Relaxed structures: P42/mnm FeF2(110) on P42/mnm SnO2(110)

2 cells of FeF2(110) on 2 of SnO2(110), with [1-10] along [001]; the film is strained by +0.9% and −1.9% in the plane and +0.1% along its normal. The learned potential PET-MAD placed the film on the substrate, for up to three pairs of terminations. DFT then relaxed up to 6 Å on each side of the interface, with the rest of the substrate held and the rest of the film rigid, and the same atoms of each slab alone.

The strained slab of P42/mnm FeF2(110) alone (56 F and 28 Fe atoms), relaxed in r2SCAN+rVV10:
84
Lattice="6.4097 0 0 0 6.7203 0 0 0 35.84" pbc="T T F"
F 0.003 0.217 6.877
F 0.001 3.577 6.878
Fe 0.003 1.896 7.962
F 2.008 1.896 8.02
F 4.407 1.897 8.008
Fe 0.003 5.257 7.962
F 2.008 5.257 8.02
F 4.407 5.256 8.008
Fe 3.209 0.216 8.223
Fe 3.208 3.576 8.223
F 0.007 0.218 9.403
F 0.007 3.578 9.402
F 3.21 0.219 10.147
F 3.209 3.579 10.147
Fe 0.002 0.219 11.357
F 1.267 1.899 11.405
Fe 3.206 1.899 11.439
F 5.146 1.898 11.406
Fe 0.002 3.579 11.357
F 1.267 5.259 11.405
Fe 3.206 5.259 11.439
F 5.146 5.259 11.406
F 3.204 0.219 12.681
F 3.204 3.579 12.681
F 0.003 0.22 13.351
F 0.003 3.58 13.351
Fe 3.204 0.219 14.651
F 1.946 1.861 14.652
F 4.462 1.937 14.653
Fe 6.408 1.901 14.652
Fe 3.204 3.579 14.651
F 1.946 5.221 14.652
F 4.462 5.297 14.653
Fe 6.408 5.261 14.652
F 0 0.219 15.95
F 0 3.579 15.95
F 3.208 0.22 16.621
F 3.208 3.58 16.621
Fe 6.409 0.219 17.921
F 1.258 1.937 17.922
Fe 3.203 1.901 17.921
F 5.15 1.861 17.921
Fe 6.409 3.579 17.921
F 5.15 5.221 17.921
F 1.258 5.297 17.922
Fe 3.203 5.261 17.921
F 3.204 0.219 19.22
F 3.204 3.579 19.22
F 0.003 0.22 19.89
F 0.003 3.58 19.89
Fe 3.204 0.219 21.19
F 1.946 1.861 21.191
F 4.462 1.937 21.192
Fe 6.408 1.901 21.191
Fe 3.204 3.579 21.19
F 1.946 5.221 21.191
F 4.462 5.297 21.192
Fe 6.408 5.261 21.191
F 0 0.219 22.489
F 0 3.579 22.489
F 3.208 0.22 23.16
F 3.208 3.58 23.16
F 1.262 1.899 24.423
Fe 3.206 1.899 24.379
F 5.15 1.899 24.421
F 1.262 5.259 24.423
Fe 3.206 5.259 24.379
F 5.15 5.26 24.421
Fe 0 0.219 24.476
Fe 0 3.579 24.476
F 3.208 0.218 25.665
F 3.208 3.578 25.665
F 0.004 0.219 26.421
F 0.004 3.58 26.421
Fe 3.21 0.221 27.59
Fe 3.21 3.581 27.59
F 2.029 1.901 27.791
F 4.393 1.9 27.796
F 2.029 5.261 27.791
F 4.393 5.26 27.796
Fe 0.006 1.897 27.869
Fe 0.006 5.258 27.869
F 0.009 0.216 28.919
F 0.009 3.576 28.919
